Relaxed crystal structures

BaZn2O3 (Cmc21), relaxed in HSEsol:
{"group": "Cmc2_1", "cell": {"a": 10.499, "b": 6.01, "c": 5.53}, "sites": [["Ba", "4a", 0, 0.7078, 0.25], ["Zn", "8b", 0.1782, 0.1689, 0.261], ["O", "8b", 0.2101, 0.1185, 0.6048], ["O", "4a", 0, 0.2671, 0.234]]}
